Relaxed structures: Pm-3m LaPb3(111) on Fm-3m Co2FeAl(111)

1 cell of LaPb3(111) on 3 of Co2FeAl(111), with [1-10] along [1-21]; the film is strained by −0.7% and −0.7% in the plane and +0.8% along its normal. The learned potential PET-MAD placed the film on the substrate, for up to three pairs of terminations. DFT then relaxed up to 6 Å on each side of the interface, with the rest of the substrate held and the rest of the film rigid, and the same atoms of each slab alone.

The interface (12 Al, 24 Co, 12 Fe, 5 La and 15 Pb atoms), relaxed in r2SCAN+rVV10:
68
Lattice="0 6.9121 0 -5.986 -3.456 0 0 0 40.32" pbc="T T F"
Al -3.991 -2.304 7.273
Al -1.995 1.152 7.273
Al 0 4.608 7.273
Co -1.995 -1.152 8.087
Co -3.991 2.304 8.087
Co 0 2.304 8.087
Fe -3.991 0 8.902
Fe 0 0 8.902
Fe -1.995 3.456 8.902
Co -3.991 -2.304 9.717
Co -1.995 1.152 9.717
Co 0 4.608 9.717
Al -1.995 -1.152 10.531
Al -3.991 2.304 10.531
Al 0 2.304 10.531
Co -3.991 0 11.346
Co 0 0 11.346
Co -1.995 3.456 11.346
Fe -3.991 -2.304 12.16
Fe -1.995 1.152 12.16
Fe 0 4.608 12.16
Co -1.995 -1.152 12.975
Co -3.991 2.304 12.975
Co 0 2.304 12.975
Al -3.991 0 13.79
Al 0 0 13.79
Al -1.995 3.456 13.79
Co -3.99 -2.304 14.611
Co -5.985 1.152 14.622
Co -1.995 1.152 14.611
Fe -5.985 -1.152 15.421
Fe -3.988 2.303 15.432
Fe -1.995 5.759 15.428
Co -3.996 0.002 16.248
Co -5.982 3.452 16.235
Co -1.986 3.456 16.249
Al -1.992 1.154 17.018
Al -3.989 4.608 17.018
Al -5.984 1.142 17.058
Co -2.006 -1.144 17.914
Co -3.975 2.307 17.943
Co -5.98 -1.176 17.992
Fe 0 6.863 18.636
Fe -4.007 0.02 18.666
Fe -1.967 3.483 18.67
Co -4.081 -2.317 19.375
Co -1.893 1.165 19.374
Co -5.975 1.149 19.479
Pb -2.424 -0.971 20.825
Pb -3.442 2.525 20.935
La -5.93 -2.067 21.465
Pb -5.974 1.176 22.069
Pb -3.842 -2.037 24.355
Pb -0.857 -0.314 24.503
La -3.839 1.419 24.591
Pb -0.855 3.009 24.598
Pb -4.841 -0.341 27.344
Pb -1.848 1.387 27.344
Pb -4.841 3.115 27.344
La -1.848 4.843 27.344
La -5.845 -2.065 30.077
Pb -2.816 -0.395 30.221
Pb -5.914 1.395 30.222
Pb -2.811 3.183 30.223
La -3.851 1.4 32.823
Pb -3.821 -2.053 33.118
Pb -0.86 -0.342 33.111
Pb -0.863 3.144 33.105

The strained slab of Pm-3m LaPb3(111) alone (5 La and 15 Pb atoms), relaxed in r2SCAN+rVV10:
20
Lattice="0 6.9121 0 -5.986 -3.456 0 0 0 25.6" pbc="T T F"
Pb -3.08 0.196 7.031
Pb -5.951 1.856 7.028
Pb -3.072 3.533 6.995
La -0.051 1.853 7.289
Pb -3.95 -1.562 9.886
Pb -1.047 0.133 9.926
Pb -1.058 3.683 9.888
La -4.019 1.893 10.089
Pb -5.025 0.159 12.801
Pb -2.032 1.887 12.801
Pb -5.025 3.615 12.801
La -2.032 5.343 12.801
La -0.043 1.891 15.534
Pb -2.999 0.105 15.678
Pb -2.994 3.682 15.68
Pb -0.111 5.351 15.678
La -4.035 1.9 18.28
Pb -4.004 -1.553 18.575
Pb -1.044 0.158 18.568
Pb -1.047 3.644 18.561

The interface (12 Al, 24 Co, 12 Fe, 5 La and 15 Pb atoms), relaxed in r2SCAN+rVV10:
68
Lattice="0 6.9121 0 -5.986 -3.456 0 0 0 40.32" pbc="T T F"
Co -3.991 0 7.173
Co 0 0 7.173
Co -1.995 3.456 7.173
Al -3.991 -2.304 7.988
Al -1.995 1.152 7.988
Al 0 4.608 7.988
Co -1.995 -1.152 8.802
Co -3.991 2.304 8.802
Co 0 2.304 8.802
Fe -3.991 0 9.617
Fe 0 0 9.617
Fe -1.995 3.456 9.617
Co -3.991 -2.304 10.432
Co -1.995 1.152 10.432
Co 0 4.608 10.432
Al -1.995 -1.152 11.246
Al -3.991 2.304 11.246
Al 0 2.304 11.246
Co -3.991 0 12.061
Co 0 0 12.061
Co -1.995 3.456 12.061
Fe -3.991 -2.304 12.875
Fe -1.995 1.152 12.875
Fe 0 4.608 12.875
Co -1.995 -1.152 13.69
Co -3.991 2.304 13.69
Co 0 2.304 13.69
Al -3.991 -0.002 14.492
Al -5.984 3.454 14.493
Al -1.996 3.453 14.502
Co -3.992 -2.305 15.343
Co -1.996 1.147 15.344
Co -0.002 4.606 15.343
Fe -3.989 2.3 16.123
Fe -0.005 2.3 16.127
Fe -1.996 5.755 16.119
Co -3.992 -0.006 16.944
Co -0.001 6.907 16.947
Co -1.997 3.446 16.961
Al -1.995 1.147 17.833
Al -3.983 4.606 17.818
Al -0.012 4.601 17.82
Co -1.989 -1.139 18.636
Co -3.991 2.288 18.604
Co -0.008 2.296 18.63
Fe -3.985 -0.014 19.242
Fe -5.971 3.451 19.245
Fe -2.019 3.483 19.296
Pb -5.181 -1.51 21.268
Pb -4.82 1.909 21.252
La -1.985 -0.001 21.644
Pb -2 3.522 21.943
Pb -0.004 0.016 24.494
Pb -2.97 1.743 24.499
Pb -2.953 -1.688 24.565
La -5.923 0.008 24.566
Pb -3.949 0.002 27.355
Pb -0.956 1.73 27.355
La -3.949 3.458 27.355
Pb -0.956 5.186 27.355
La -1.96 0.006 30.088
Pb -4.916 -1.78 30.232
Pb -4.911 1.797 30.234
Pb -2.028 3.466 30.233
La -5.952 0.015 32.834
Pb -2.964 1.759 33.116
Pb -5.921 3.474 33.129
Pb -2.961 5.185 33.122

The interface (12 Al, 24 Co, 12 Fe, 5 La and 15 Pb atoms), relaxed in r2SCAN+rVV10:
68
Lattice="0 6.9121 0 -5.986 -3.456 0 0 0 40.32" pbc="T T F"
Co -3.991 -2.304 7.079
Co -1.995 1.152 7.079
Co 0 4.608 7.079
Fe -1.995 -1.152 7.894
Fe -3.991 2.304 7.894
Fe 0 2.304 7.894
Co -3.991 0 8.708
Co 0 0 8.708
Co -1.995 3.456 8.708
Al -3.991 -2.304 9.523
Al -1.995 1.152 9.523
Al 0 4.608 9.523
Co -1.995 -1.152 10.338
Co -3.991 2.304 10.338
Co 0 2.304 10.338
Fe -3.991 0 11.152
Fe 0 0 11.152
Fe -1.995 3.456 11.152
Co -3.991 -2.304 11.967
Co -1.995 1.152 11.967
Co 0 4.608 11.967
Al -1.995 -1.152 12.781
Al -3.991 2.304 12.781
Al 0 2.304 12.781
Co -3.991 0 13.596
Co 0 0 13.596
Co -1.995 3.456 13.596
Fe -5.984 1.15 14.408
Fe -1.994 1.151 14.405
Fe -3.99 4.606 14.405
Co -5.984 -1.156 15.241
Co -3.989 2.303 15.235
Co -1.992 5.759 15.233
Al -3.992 -0.005 16.038
Al -5.982 3.453 16.045
Al -1.989 3.45 16.038
Co -5.984 1.146 16.826
Co -1.996 1.146 16.812
Co -3.983 4.603 16.814
Fe -5.984 -1.167 17.741
Fe -3.993 2.299 17.714
Fe -1.985 5.755 17.703
Co -3.979 0.002 18.475
Co -5.979 3.443 18.502
Co -2 3.454 18.477
Al -4 -2.27 19.145
Al -1.975 1.173 19.143
Al -5.981 1.093 19.167
Pb -3.176 0.264 21.398
Pb -2.837 3.712 21.398
La -0.007 2.148 21.49
Pb -0.045 5.794 21.565
Pb -4.012 -1.265 24.401
Pb -0.984 0.51 24.437
La -3.968 2.204 24.388
Pb -0.959 3.925 24.385
Pb -4.972 0.474 27.224
Pb -1.979 2.202 27.224
Pb -4.972 3.93 27.224
La -1.979 5.658 27.224
La -5.976 -1.249 29.957
Pb -2.946 0.421 30.101
Pb -2.942 3.998 30.103
Pb -0.059 5.666 30.102
La -3.982 2.216 32.703
Pb -3.951 -1.238 32.998
Pb -0.991 0.473 32.991
Pb -0.994 3.96 32.984
